Relaxed surfaces of LaCd9Au2 (I41/amd)

Miller indices refer to the conventional cell with roughly a = 11.6 Å, c = 7.5 Å. A slab's termination, or an adsorbate's site, needn't be the most stable one. Unless it was free, the lattice is the bulk crystal's, which may come from another functional.

A (110) slab (16 Au, 72 Cd and 8 La atoms), relaxed in RPBE with the first 60 atoms held:
96
Lattice="7.7135 0 0 0 17.0883 0 0 0 32.7283" pbc="T T F"
Cd 3.283 0.6 11.415
Cd 2.502 3.672 11.415
Cd 7.14 9.144 11.415
Cd 6.358 12.216 11.415
Cd 0.964 6.408 12.092
La 4.821 6.408 12.092
La 0.964 14.952 12.092
Cd 4.821 14.952 12.092
Cd 6.358 0.6 12.77
Cd 7.14 3.672 12.77
Cd 2.502 9.144 12.77
Cd 3.283 12.216 12.77
Cd 1.355 1.459 13.628
Cd 4.43 2.814 13.628
Cd 5.212 10.003 13.628
Cd 0.573 11.358 13.628
Au 3.857 0 14.228
Au 1.928 4.272 14.228
Au 0 8.544 14.228
Au 5.785 12.816 14.228
Cd 7.14 5.731 14.828
Cd 2.502 7.086 14.828
Cd 3.283 14.275 14.828
Cd 6.358 15.63 14.828
Cd 4.43 4.872 15.687
Cd 5.212 7.944 15.687
Cd 0.573 13.417 15.687
Cd 1.355 16.488 15.687
Cd 2.893 2.136 16.364
La 6.749 2.136 16.364
La 2.893 10.68 16.364
Cd 6.749 10.68 16.364
Cd 1.355 4.872 17.042
Cd 0.573 7.944 17.042
Cd 5.212 13.417 17.042
Cd 4.43 16.488 17.042
Cd 6.358 5.731 17.9
Cd 3.283 7.086 17.9
Cd 2.502 14.275 17.9
Cd 7.14 15.63 17.9
Au 1.928 0 18.5
Au 3.857 4.272 18.5
Au 5.785 8.544 18.5
Au 0 12.816 18.5
Cd 4.43 1.459 19.101
Cd 1.355 2.814 19.101
Cd 0.573 10.003 19.101
Cd 5.212 11.358 19.101
Cd 7.14 0.6 19.959
Cd 6.358 3.672 19.959
Cd 3.283 9.144 19.959
Cd 2.502 12.216 19.959
La 0.964 6.408 20.636
Cd 4.821 6.408 20.636
Cd 0.964 14.952 20.636
La 4.821 14.952 20.636
Cd 2.502 0.6 21.314
Cd 3.283 3.672 21.314
Cd 6.358 9.144 21.314
Cd 7.14 12.216 21.314
Cd 2.893 10.68 7.557
Cd 4.328 8.075 8.007
Cd 1.457 13.286 8.007
La 6.749 10.68 8.327
Cd 4.927 5.116 8.812
Cd 0.858 16.245 8.812
Cd 7.076 7.233 8.88
Cd 6.422 14.127 8.88
Cd 2.185 6.063 9.29
Cd 3.6 15.298 9.29
Au 1.588 8.919 9.461
Au 4.197 12.441 9.461
Au 7.464 4.602 10.094
Au 6.034 16.758 10.094
Cd 0.508 1.709 10.291
Cd 5.277 2.563 10.291
Cd 4.32 9.712 10.568
Cd 1.465 11.649 10.568
Cd 5.322 1.168 22.16
Cd 0.463 3.104 22.16
Cd 1.42 10.253 22.438
Cd 4.365 11.108 22.438
Au 3.608 8.214 22.634
Au 2.177 13.146 22.634
Au 0.341 0.375 23.268
Au 5.444 3.897 23.268
Cd 6.042 6.754 23.438
Cd 7.457 14.607 23.438
Cd 3.22 5.583 23.849
Cd 2.565 15.777 23.849
Cd 1.07 7.7 23.916
Cd 4.715 13.66 23.916
La 2.893 2.136 24.401
Cd 0.471 4.742 24.721
Cd 5.314 16.619 24.721
Cd 6.749 2.136 25.171

A (110) slab (16 Au, 72 Cd and 8 La atoms), relaxed in RPBE with the first 50 atoms held:
96
Lattice="7.7135 0 0 0 17.0883 0 0 0 32.7283" pbc="T T F"
Cd 2.893 10.68 6.307
Cd 4.328 8.075 6.757
Cd 1.457 13.286 6.757
La 6.749 10.68 7.077
Cd 4.927 5.116 7.562
Cd 7.076 7.233 7.63
Cd 6.422 14.127 7.63
Cd 0.858 16.245 7.562
Cd 2.185 6.063 8.04
Cd 3.6 15.298 8.04
Au 1.588 8.919 8.211
Au 4.197 12.441 8.211
Au 7.464 4.602 8.844
Au 6.034 16.758 8.844
Cd 0.508 1.709 9.041
Cd 5.277 2.563 9.041
Cd 4.32 9.712 9.318
Cd 1.465 11.649 9.318
Cd 3.283 0.6 10.165
Cd 2.502 3.672 10.165
Cd 7.14 9.144 10.165
Cd 6.358 12.216 10.165
Cd 0.964 6.408 10.842
La 4.821 6.408 10.842
La 0.964 14.952 10.842
Cd 4.821 14.952 10.842
Cd 6.358 0.6 11.52
Cd 7.14 3.672 11.52
Cd 2.502 9.144 11.52
Cd 3.283 12.216 11.52
Cd 1.355 1.459 12.378
Cd 4.43 2.814 12.378
Cd 5.212 10.003 12.378
Cd 0.573 11.358 12.378
Au 3.857 0 12.978
Au 1.928 4.272 12.978
Au 0 8.544 12.978
Au 5.785 12.816 12.978
Cd 7.14 5.731 13.578
Cd 2.502 7.086 13.578
Cd 3.283 14.275 13.578
Cd 6.358 15.63 13.578
Cd 4.43 4.872 14.437
Cd 5.212 7.944 14.437
Cd 0.573 13.417 14.437
Cd 1.355 16.488 14.437
Cd 2.893 2.136 15.114
La 6.749 2.136 15.114
La 2.893 10.68 15.114
Cd 6.749 10.68 15.114
Cd 1.358 4.857 15.785
Cd 0.565 7.974 15.799
Cd 5.22 13.386 15.799
Cd 4.427 16.503 15.785
Cd 6.339 5.664 16.617
Cd 3.307 7.099 16.583
Cd 2.478 14.261 16.583
Cd 7.16 15.696 16.617
Au 1.971 0.027 17.292
Au 3.815 4.245 17.292
Au 5.853 8.471 17.365
Au 7.646 12.889 17.365
Cd 4.504 1.462 17.889
Cd 1.281 2.81 17.889
Cd 0.497 10.041 17.963
Cd 5.288 11.32 17.963
Cd 3.254 9.193 18.618
Cd 2.531 12.167 18.618
Cd 7.233 0.5 18.902
Cd 6.266 3.772 18.902
La 0.929 6.417 19.108
La 4.856 14.943 19.108
Cd 4.728 6.425 19.293
Cd 1.057 14.935 19.293
Cd 2.511 0.555 20.113
Cd 3.274 3.717 20.113
Cd 6.401 9.057 20.349
Cd 7.098 12.304 20.349
Cd 5.298 1.139 20.955
Cd 0.487 3.133 20.955
Cd 1.444 10.277 21.183
Cd 4.342 11.083 21.183
Au 3.585 8.192 21.322
Au 2.2 13.168 21.322
Au 0.378 0.43 22.104
Au 5.407 3.842 22.104
Cd 5.966 6.664 22.215
Cd 7.532 14.697 22.215
Cd 1.004 7.649 22.499
Cd 4.781 13.712 22.499
Cd 3.164 5.586 22.637
Cd 2.621 15.775 22.637
La 2.893 2.136 23.208
Cd 0.428 4.765 23.518
Cd 5.357 16.595 23.518
Cd 6.749 2.136 24.008

A (110) slab with H added as an adsorbate (16 Au, 72 Cd, 1 H and 8 La atoms), relaxed in RPBE with the first 50 atoms held:
97
Lattice="7.7135 0 0 0 17.0883 0 0 0 32.7283" pbc="T T F"
Cd 2.893 10.68 6.307
Cd 4.328 8.075 6.757
Cd 1.457 13.286 6.757
La 6.749 10.68 7.077
Cd 4.927 5.116 7.562
Cd 7.076 7.233 7.63
Cd 6.422 14.127 7.63
Cd 0.858 16.245 7.562
Cd 2.185 6.063 8.04
Cd 3.6 15.298 8.04
Au 1.588 8.919 8.211
Au 4.197 12.441 8.211
Au 7.464 4.602 8.844
Au 6.034 16.758 8.844
Cd 0.508 1.709 9.041
Cd 5.277 2.563 9.041
Cd 4.32 9.712 9.318
Cd 1.465 11.649 9.318
Cd 3.283 0.6 10.165
Cd 2.502 3.672 10.165
Cd 7.14 9.144 10.165
Cd 6.358 12.216 10.165
Cd 0.964 6.408 10.842
La 4.821 6.408 10.842
La 0.964 14.952 10.842
Cd 4.821 14.952 10.842
Cd 6.358 0.6 11.52
Cd 7.14 3.672 11.52
Cd 2.502 9.144 11.52
Cd 3.283 12.216 11.52
Cd 1.355 1.459 12.378
Cd 4.43 2.814 12.378
Cd 5.212 10.003 12.378
Cd 0.573 11.358 12.378
Au 3.857 0 12.978
Au 1.928 4.272 12.978
Au 0 8.544 12.978
Au 5.785 12.816 12.978
Cd 7.14 5.731 13.578
Cd 2.502 7.086 13.578
Cd 3.283 14.275 13.578
Cd 6.358 15.63 13.578
Cd 4.43 4.872 14.437
Cd 5.212 7.944 14.437
Cd 0.573 13.417 14.437
Cd 1.355 16.488 14.437
Cd 2.893 2.136 15.114
La 6.749 2.136 15.114
La 2.893 10.68 15.114
Cd 6.749 10.68 15.114
Cd 1.374 4.874 15.764
Cd 0.557 7.967 15.773
Cd 5.202 13.39 15.807
Cd 4.415 16.512 15.793
Cd 6.32 5.585 16.599
Cd 3.328 7.15 16.564
Cd 2.472 14.327 16.595
Cd 7.133 15.684 16.611
Au 1.901 0.117 17.24
Au 7.662 12.889 17.344
Au 3.758 4.31 17.364
Au 5.954 8.339 17.502
Cd 4.467 1.511 17.849
Cd 1.264 2.878 17.924
Cd 0.55 10.033 17.944
Cd 5.336 11.235 17.884
Cd 2.571 12.148 18.524
Cd 3.294 9.185 18.658
Cd 7.161 0.547 18.842
Cd 6.219 3.777 18.969
La 0.895 6.404 19.001
La 4.868 14.831 19.203
Cd 4.621 6.43 19.344
Cd 1.009 15.005 19.277
Cd 2.55 0.606 20.044
Cd 3.33 3.747 20.25
Cd 7.228 12.285 20.271
Cd 6.518 9.112 20.39
Cd 0.501 3.062 20.93
Cd 5.284 1.192 20.991
Cd 4.489 11.209 21.062
Au 2.387 13.298 21.166
Cd 1.597 10.418 21.256
Au 3.738 8.337 21.405
Au 0.299 0.271 21.81
Cd 5.999 6.687 22.157
Cd 1.093 7.731 22.303
Cd 7.611 14.568 22.252
Au 5.444 3.808 22.352
Cd 2.661 15.857 22.547
Cd 4.832 13.755 22.628
Cd 3.252 5.661 22.772
La 2.765 2.134 23.313
Cd 0.441 4.897 23.253
Cd 5.367 16.59 23.593
Cd 6.97 1.97 23.924
H 0.938 2.126 24.818

A (110) slab with H added as an adsorbate (16 Au, 72 Cd, 1 H and 8 La atoms), relaxed in RPBE with the first 50 atoms held:
97
Lattice="7.7135 0 0 0 17.0883 0 0 0 32.7283" pbc="T T F"
Cd 2.893 10.68 6.307
Cd 4.328 8.075 6.757
Cd 1.457 13.286 6.757
La 6.749 10.68 7.077
Cd 4.927 5.116 7.562
Cd 7.076 7.233 7.63
Cd 6.422 14.127 7.63
Cd 0.858 16.245 7.562
Cd 2.185 6.063 8.04
Cd 3.6 15.298 8.04
Au 1.588 8.919 8.211
Au 4.197 12.441 8.211
Au 7.464 4.602 8.844
Au 6.034 16.758 8.844
Cd 0.508 1.709 9.041
Cd 5.277 2.563 9.041
Cd 4.32 9.712 9.318
Cd 1.465 11.649 9.318
Cd 3.283 0.6 10.165
Cd 2.502 3.672 10.165
Cd 7.14 9.144 10.165
Cd 6.358 12.216 10.165
Cd 0.964 6.408 10.842
La 4.821 6.408 10.842
La 0.964 14.952 10.842
Cd 4.821 14.952 10.842
Cd 6.358 0.6 11.52
Cd 7.14 3.672 11.52
Cd 2.502 9.144 11.52
Cd 3.283 12.216 11.52
Cd 1.355 1.459 12.378
Cd 4.43 2.814 12.378
Cd 5.212 10.003 12.378
Cd 0.573 11.358 12.378
Au 3.857 0 12.978
Au 1.928 4.272 12.978
Au 0 8.544 12.978
Au 5.785 12.816 12.978
Cd 7.14 5.731 13.578
Cd 2.502 7.086 13.578
Cd 3.283 14.275 13.578
Cd 6.358 15.63 13.578
Cd 4.43 4.872 14.437
Cd 5.212 7.944 14.437
Cd 0.573 13.417 14.437
Cd 1.355 16.488 14.437
Cd 2.893 2.136 15.114
La 6.749 2.136 15.114
La 2.893 10.68 15.114
Cd 6.749 10.68 15.114
Cd 1.36 4.876 15.785
Cd 0.565 7.973 15.803
Cd 5.239 13.388 15.795
Cd 4.42 16.495 15.774
Cd 6.339 5.648 16.606
Cd 3.306 7.116 16.622
Cd 2.505 14.245 16.562
Cd 7.148 15.669 16.595
Au 3.818 4.201 17.228
Au 1.955 0 17.297
Au 0.006 12.81 17.283
Au 5.89 8.433 17.429
Cd 1.263 2.78 17.838
Cd 4.448 1.404 17.901
Cd 5.334 11.269 17.9
Cd 0.579 9.982 18.013
Cd 2.561 12.132 18.615
Cd 6.231 3.698 18.84
Cd 3.284 9.154 18.765
Cd 7.182 0.5 18.873
La 4.829 14.897 19.132
La 0.878 6.274 19.194
Cd 0.976 14.972 19.197
Cd 4.763 6.441 19.297
Cd 3.266 3.653 20.025
Cd 2.443 0.517 20.188
Cd 7.326 12.394 20.264
Cd 6.594 9.237 20.386
Cd 0.46 2.912 20.85
Cd 5.265 1.136 20.956
Cd 4.588 11.466 20.95
Au 2.516 13.584 21.175
Au 3.904 8.736 21.55
Cd 1.716 10.832 21.764
Au 5.472 4.044 21.907
Cd 3.277 5.95 22.028
Cd 6.078 6.912 22.218
Cd 1.156 8.063 22.206
Cd 0.043 14.813 22.209
Au 0.503 0.559 22.491
Cd 4.992 13.943 22.608
Cd 0.506 5.014 22.889
Cd 2.811 16.002 22.86
La 2.962 2.454 23.226
Cd 5.554 16.701 23.659
Cd 6.516 2.376 23.924
H 1.587 4.108 24.188

A (110) slab with H added as an adsorbate (16 Au, 72 Cd, 1 H and 8 La atoms), relaxed in RPBE with the first 50 atoms held:
97
Lattice="7.7135 0 0 0 17.0883 0 0 0 32.7283" pbc="T T F"
Cd 2.893 10.68 6.307
Cd 4.328 8.075 6.757
Cd 1.457 13.286 6.757
La 6.749 10.68 7.077
Cd 4.927 5.116 7.562
Cd 7.076 7.233 7.63
Cd 6.422 14.127 7.63
Cd 0.858 16.245 7.562
Cd 2.185 6.063 8.04
Cd 3.6 15.298 8.04
Au 1.588 8.919 8.211
Au 4.197 12.441 8.211
Au 7.464 4.602 8.844
Au 6.034 16.758 8.844
Cd 0.508 1.709 9.041
Cd 5.277 2.563 9.041
Cd 4.32 9.712 9.318
Cd 1.465 11.649 9.318
Cd 3.283 0.6 10.165
Cd 2.502 3.672 10.165
Cd 7.14 9.144 10.165
Cd 6.358 12.216 10.165
Cd 0.964 6.408 10.842
La 4.821 6.408 10.842
La 0.964 14.952 10.842
Cd 4.821 14.952 10.842
Cd 6.358 0.6 11.52
Cd 7.14 3.672 11.52
Cd 2.502 9.144 11.52
Cd 3.283 12.216 11.52
Cd 1.355 1.459 12.378
Cd 4.43 2.814 12.378
Cd 5.212 10.003 12.378
Cd 0.573 11.358 12.378
Au 3.857 0 12.978
Au 1.928 4.272 12.978
Au 0 8.544 12.978
Au 5.785 12.816 12.978
Cd 7.14 5.731 13.578
Cd 2.502 7.086 13.578
Cd 3.283 14.275 13.578
Cd 6.358 15.63 13.578
Cd 4.43 4.872 14.437
Cd 5.212 7.944 14.437
Cd 0.573 13.417 14.437
Cd 1.355 16.488 14.437
Cd 2.893 2.136 15.114
La 6.749 2.136 15.114
La 2.893 10.68 15.114
Cd 6.749 10.68 15.114
Cd 1.373 4.853 15.784
Cd 0.577 7.963 15.795
Cd 5.208 13.398 15.795
Cd 4.412 16.508 15.784
Cd 6.358 5.647 16.618
Cd 3.319 7.063 16.577
Cd 2.466 14.298 16.577
Cd 7.14 15.713 16.618
Au 1.927 0.077 17.262
Au 3.858 4.195 17.262
Au 5.863 8.458 17.353
Au 7.635 12.902 17.353
Cd 4.511 1.432 17.907
Cd 1.274 2.84 17.907
Cd 0.491 10.051 17.941
Cd 5.295 11.31 17.941
Cd 3.255 9.203 18.559
Cd 2.53 12.158 18.559
Cd 7.23 0.496 18.952
Cd 6.269 3.776 18.952
La 0.94 6.451 19.123
La 4.845 14.909 19.123
Cd 4.742 6.422 19.279
Cd 1.043 14.938 19.279
Cd 2.508 0.554 20.096
Cd 3.277 3.718 20.096
Cd 6.39 9.061 20.323
Cd 7.109 12.3 20.323
Cd 5.272 1.175 20.98
Cd 0.513 3.097 20.98
Cd 1.437 10.31 21.144
Cd 4.348 11.051 21.144
Au 3.48 8.168 21.239
Au 2.305 13.192 21.239
Au 0.408 0.376 22.095
Au 5.377 3.896 22.095
Cd 5.845 6.745 22.256
Cd 7.653 14.616 22.256
Cd 0.911 7.703 22.477
Cd 4.874 13.658 22.477
Cd 3.054 5.577 22.568
Cd 2.731 15.784 22.568
La 2.893 2.136 23.461
Cd 0.296 4.846 23.477
Cd 5.489 16.515 23.477
Cd 6.749 2.136 23.918
H 2.893 2.136 25.563

A (110) slab (16 Au, 72 Cd and 8 La atoms), relaxed in RPBE with the first 50 atoms held:
96
Lattice="7.7135 0 0 0 17.0883 0 0 0 32.7283" pbc="T T F"
Cd 2.893 10.68 6.307
Cd 4.328 8.075 6.757
Cd 1.457 13.286 6.757
La 6.749 10.68 7.077
Cd 4.927 5.116 7.562
Cd 7.076 7.233 7.63
Cd 6.422 14.127 7.63
Cd 0.858 16.245 7.562
Cd 2.185 6.063 8.04
Cd 3.6 15.298 8.04
Au 1.588 8.919 8.211
Au 4.197 12.441 8.211
Au 7.464 4.602 8.844
Au 6.034 16.758 8.844
Cd 0.508 1.709 9.041
Cd 5.277 2.563 9.041
Cd 4.32 9.712 9.318
Cd 1.465 11.649 9.318
Cd 3.283 0.6 10.165
Cd 2.502 3.672 10.165
Cd 7.14 9.144 10.165
Cd 6.358 12.216 10.165
Cd 0.964 6.408 10.842
La 4.821 6.408 10.842
La 0.964 14.952 10.842
Cd 4.821 14.952 10.842
Cd 6.358 0.6 11.52
Cd 7.14 3.672 11.52
Cd 2.502 9.144 11.52
Cd 3.283 12.216 11.52
Cd 1.355 1.459 12.378
Cd 4.43 2.814 12.378
Cd 5.212 10.003 12.378
Cd 0.573 11.358 12.378
Au 3.857 0 12.978
Au 1.928 4.272 12.978
Au 0 8.544 12.978
Au 5.785 12.816 12.978
Cd 7.14 5.731 13.578
Cd 2.502 7.086 13.578
Cd 3.283 14.275 13.578
Cd 6.358 15.63 13.578
Cd 4.43 4.872 14.437
Cd 5.212 7.944 14.437
Cd 0.573 13.417 14.437
Cd 1.355 16.488 14.437
Cd 2.893 2.136 15.114
La 6.749 2.136 15.114
La 2.893 10.68 15.114
Cd 6.749 10.68 15.114
Cd 1.369 4.878 15.77
Cd 0.558 7.969 15.786
Cd 5.221 13.377 15.809
Cd 4.423 16.505 15.79
Cd 6.32 5.599 16.594
Cd 3.334 7.136 16.596
Cd 2.494 14.282 16.571
Cd 7.144 15.662 16.608
Au 1.928 0.061 17.271
Au 3.786 4.247 17.292
Au 7.699 12.826 17.31
Au 5.963 8.327 17.542
Cd 4.467 1.451 17.893
Cd 1.243 2.833 17.879
Cd 5.356 11.218 17.896
Cd 0.575 10.002 17.986
Cd 2.592 12.128 18.555
Cd 3.308 9.164 18.712
Cd 7.198 0.496 18.889
Cd 6.213 3.743 18.919
La 0.857 6.377 19.04
La 4.861 14.848 19.178
Cd 1.026 14.956 19.219
Cd 4.633 6.42 19.384
Cd 2.482 0.592 20.11
Cd 3.228 3.75 20.114
Cd 7.272 12.331 20.284
Cd 6.576 9.147 20.44
Cd 0.478 3.097 20.945
Cd 5.296 1.13 20.963
Cd 4.54 11.272 21.052
Au 2.491 13.409 21.162
Cd 1.657 10.51 21.371
Au 3.847 8.415 21.47
Au 5.45 3.896 21.999
Au 0.442 0.471 22.216
Cd 6.143 6.699 22.189
Cd 7.708 14.729 22.177
Cd 1.173 7.785 22.334
Cd 3.322 5.73 22.628
Cd 4.952 13.848 22.615
Cd 2.771 15.912 22.69
La 2.961 2.242 23.211
Cd 0.597 4.87 23.424
Cd 5.504 16.72 23.621
Cd 6.818 2.317 23.993

A (110) slab with CO added as an adsorbate (16 Au, 1 C, 72 Cd, 8 La and 1 O atoms), relaxed in RPBE with the first 50 atoms held:
98
Lattice="7.7135 0 0 0 17.0883 0 0 0 32.7283" pbc="T T F"
Cd 2.893 10.68 6.307
Cd 4.328 8.075 6.757
Cd 1.457 13.286 6.757
La 6.749 10.68 7.077
Cd 4.927 5.116 7.562
Cd 7.076 7.233 7.63
Cd 6.422 14.127 7.63
Cd 0.858 16.245 7.562
Cd 2.185 6.063 8.04
Cd 3.6 15.298 8.04
Au 1.588 8.919 8.211
Au 4.197 12.441 8.211
Au 7.464 4.602 8.844
Au 6.034 16.758 8.844
Cd 0.508 1.709 9.041
Cd 5.277 2.563 9.041
Cd 4.32 9.712 9.318
Cd 1.465 11.649 9.318
Cd 3.283 0.6 10.165
Cd 2.502 3.672 10.165
Cd 7.14 9.144 10.165
Cd 6.358 12.216 10.165
Cd 0.964 6.408 10.842
La 4.821 6.408 10.842
La 0.964 14.952 10.842
Cd 4.821 14.952 10.842
Cd 6.358 0.6 11.52
Cd 7.14 3.672 11.52
Cd 2.502 9.144 11.52
Cd 3.283 12.216 11.52
Cd 1.355 1.459 12.378
Cd 4.43 2.814 12.378
Cd 5.212 10.003 12.378
Cd 0.573 11.358 12.378
Au 3.857 0 12.978
Au 1.928 4.272 12.978
Au 0 8.544 12.978
Au 5.785 12.816 12.978
Cd 7.14 5.731 13.578
Cd 2.502 7.086 13.578
Cd 3.283 14.275 13.578
Cd 6.358 15.63 13.578
Cd 4.43 4.872 14.437
Cd 5.212 7.944 14.437
Cd 0.573 13.417 14.437
Cd 1.355 16.488 14.437
Cd 2.893 2.136 15.114
La 6.749 2.136 15.114
La 2.893 10.68 15.114
Cd 6.749 10.68 15.114
Cd 1.372 4.886 15.772
Cd 0.56 7.971 15.79
Cd 5.225 13.375 15.81
Cd 4.423 16.506 15.788
Cd 6.321 5.601 16.592
Cd 3.344 7.142 16.609
Cd 2.5 14.275 16.569
Cd 7.143 15.661 16.605
Au 1.93 0.044 17.27
Au 3.793 4.238 17.277
Au 7.708 12.819 17.302
Au 5.989 8.302 17.594
Cd 4.45 1.44 17.9
Cd 1.251 2.819 17.861
Cd 5.368 11.202 17.885
Cd 0.597 10.001 17.99
Cd 2.605 12.131 18.561
Cd 3.321 9.162 18.742
Cd 7.193 0.501 18.882
Cd 6.226 3.722 18.884
La 0.85 6.377 19.05
La 4.865 14.855 19.175
Cd 1.012 14.957 19.208
Cd 4.624 6.415 19.406
Cd 2.46 0.561 20.13
Cd 3.202 3.753 20.087
Cd 7.295 12.358 20.279
Cd 6.617 9.203 20.455
Cd 0.485 3.041 20.93
Cd 5.285 1.133 20.954
Cd 4.566 11.325 21.029
Au 2.522 13.468 21.153
Au 3.893 8.484 21.505
Cd 1.689 10.593 21.454
Au 5.481 3.972 21.854
Cd 6.172 6.771 22.188
Cd 0.028 14.748 22.191
Au 0.455 0.491 22.303
Cd 1.214 7.847 22.314
Cd 3.352 5.771 22.574
Cd 4.976 13.885 22.62
Cd 2.794 15.953 22.745
La 3.021 2.337 23.276
Cd 0.604 4.894 23.329
Cd 5.542 16.728 23.614
Cd 6.704 2.406 23.935
C 3.598 3.846 25.409
O 3.802 4.45 26.371

A (210) slab (16 Au, 72 Cd and 8 La atoms), relaxed in RPBE with the first 42 atoms held:
96
Lattice="7.7135 0 0 0 27.019 0 0 0 26.2905" pbc="T T F"
Cd 2.502 6.912 11.553
Cd 1.355 20.421 11.553
Cd 6.358 0.108 11.65
Cd 5.212 13.618 11.65
Cd 4.43 2.479 11.765
Cd 7.14 15.989 11.765
Au 1.928 4.053 11.873
La 2.893 10.808 11.873
Cd 6.749 10.808 11.873
Au 1.928 17.562 11.873
La 0.964 24.317 11.873
Cd 4.821 24.317 11.873
Cd 7.14 5.626 11.981
Cd 4.43 19.136 11.981
Cd 5.212 7.997 12.095
Cd 6.358 21.507 12.095
Cd 1.355 1.194 12.193
Cd 2.502 14.703 12.193
Cd 4.43 5.084 13.067
Cd 7.14 18.593 13.067
Au 3.857 0 13.224
Au 0 13.51 13.224
Cd 0.573 8.426 13.381
Cd 3.283 21.935 13.381
Cd 5.212 12.316 14.255
Cd 6.358 25.825 14.255
Cd 1.355 5.512 14.352
Cd 2.502 19.022 14.352
Cd 3.283 7.883 14.466
Cd 0.573 21.393 14.466
Cd 2.893 2.702 14.575
La 6.749 2.702 14.575
Au 5.785 9.457 14.575
Cd 0.964 16.211 14.575
La 4.821 16.211 14.575
Au 5.785 22.966 14.575
Cd 0.573 11.03 14.683
Cd 3.283 24.54 14.683
Cd 2.502 13.401 14.797
Cd 1.355 26.911 14.797
Cd 6.358 6.598 14.895
Cd 5.212 20.107 14.895
Au 6.8 3.563 8.085
Au 4.77 17.072 8.085
Cd 3.077 11.184 8.462
Cd 0.78 24.693 8.462
Cd 5.079 1.321 8.592
Cd 6.491 14.831 8.592
Cd 1.206 5.346 8.775
Cd 2.459 8.067 8.773
Cd 2.651 18.856 8.775
Cd 1.397 21.577 8.773
Cd 0.324 0.564 8.865
Cd 3.533 14.074 8.865
Cd 5.196 9.096 9.112
Cd 0.303 10.25 9.101
Cd 6.374 22.606 9.112
Cd 3.553 23.759 9.101
Cd 2.463 2.681 9.184
Cd 1.393 16.19 9.184
Au 5.699 12.017 9.349
Au 5.871 25.526 9.349
La 4.836 5.442 9.423
La 6.734 18.952 9.423
Au 7.418 7.548 9.944
Au 4.152 21.058 9.944
Cd 0.737 13.101 10.135
Cd 3.119 26.61 10.135
Cd 7.167 2.963 10.832
Cd 4.403 16.472 10.832
Cd 3.359 10.519 16.012
Cd 0.498 24.029 16.012
Cd 4.439 0.568 16.332
Cd 7.131 14.078 16.332
Au 1.401 1.866 16.871
Au 3.264 6.305 16.85
La 0.783 8.253 16.867
Au 2.456 15.376 16.871
Au 0.592 19.814 16.85
La 3.073 21.762 16.867
Cd 6.404 11.05 17.331
Cd 5.167 24.559 17.331
Cd 1.001 4.716 17.396
Cd 4.324 13.203 17.395
Cd 2.856 18.225 17.396
Cd 7.246 26.712 17.395
Cd 3.791 3.485 17.456
Cd 5.047 8.448 17.468
Cd 0.066 16.995 17.456
Cd 6.523 21.958 17.468
Cd 1.442 12.218 17.66
Cd 2.415 25.728 17.66
Cd 5.996 5.665 17.82
Cd 5.574 19.175 17.82
Cd 6.562 2.59 18.023
Cd 5.008 16.099 18.023

A (210) slab (16 Au, 72 Cd and 8 La atoms), relaxed in RPBE with the first 48 atoms held:
96
Lattice="7.7135 0 0 0 27.019 0 0 0 26.2905" pbc="T T F"
Au 6.8 3.563 6.835
Au 4.77 17.072 6.835
Cd 3.077 11.184 7.212
Cd 0.78 24.693 7.212
Cd 5.079 1.321 7.342
Cd 6.491 14.831 7.342
Cd 1.206 5.346 7.525
Cd 2.459 8.067 7.523
Cd 2.651 18.856 7.525
Cd 1.397 21.577 7.523
Cd 0.324 0.564 7.615
Cd 3.533 14.074 7.615
Cd 2.463 2.681 7.934
Cd 5.196 9.096 7.862
Cd 0.303 10.25 7.851
Cd 1.393 16.19 7.934
Cd 6.374 22.606 7.862
Cd 3.553 23.759 7.851
Au 5.699 12.017 8.099
Au 5.871 25.526 8.099
La 4.836 5.442 8.173
La 6.734 18.952 8.173
Au 7.418 7.548 8.694
Au 4.152 21.058 8.694
Cd 0.737 13.101 8.885
Cd 3.119 26.61 8.885
Cd 7.167 2.963 9.582
Cd 4.403 16.472 9.582
Cd 2.502 6.912 10.303
Cd 1.355 20.421 10.303
Cd 6.358 0.108 10.4
Cd 5.212 13.618 10.4
Cd 4.43 2.479 10.515
Cd 7.14 15.989 10.515
Au 1.928 4.053 10.623
La 2.893 10.808 10.623
Cd 6.749 10.808 10.623
Au 1.928 17.562 10.623
La 0.964 24.317 10.623
Cd 4.821 24.317 10.623
Cd 7.14 5.626 10.731
Cd 4.43 19.136 10.731
Cd 5.212 7.997 10.845
Cd 6.358 21.507 10.845
Cd 1.355 1.194 10.943
Cd 2.502 14.703 10.943
Cd 4.43 5.084 11.817
Cd 7.14 18.593 11.817
Cd 0.561 8.475 11.76
Cd 3.296 21.985 11.76
Au 0.015 13.432 11.93
Au 3.842 26.941 11.93
La 6.874 2.806 13.064
Cd 5.277 12.075 13.095
La 4.696 16.316 13.064
Cd 6.293 25.585 13.095
Cd 2.957 2.771 13.195
Cd 1.467 5.637 13.159
Cd 3.331 8.37 13.218
Cd 0.899 16.281 13.195
Cd 2.39 19.146 13.159
Cd 0.526 21.88 13.218
Cd 2.612 13.296 13.435
Cd 1.245 26.806 13.435
Au 6.096 9.277 13.462
Cd 0.7 11.039 13.479
Au 5.474 22.787 13.462
Cd 3.157 24.549 13.479
Cd 6.211 6.335 13.717
Cd 5.359 19.844 13.717
Cd 4.55 0.709 14.813
Cd 7.02 14.218 14.813
Au 3.329 6.347 15.34
Cd 3.228 10.634 15.28
Au 0.528 19.857 15.34
Cd 0.629 24.144 15.28
Au 1.361 1.945 15.409
Au 2.496 15.455 15.409
La 0.711 8.203 15.493
La 3.146 21.712 15.493
Cd 1.012 4.785 16.142
Cd 6.491 11.118 16.097
Cd 4.378 13.318 16.072
Cd 2.845 18.295 16.142
Cd 5.079 24.628 16.097
Cd 7.192 26.828 16.072
Cd 3.753 3.538 16.156
Cd 0.103 17.047 16.156
Cd 5.039 8.489 16.259
Cd 6.531 21.999 16.259
Cd 1.345 12.8 16.497
Cd 2.512 26.31 16.497
Cd 6.541 2.689 16.619
Cd 5.029 16.199 16.619
Cd 5.978 5.71 16.709
Cd 5.592 19.22 16.709
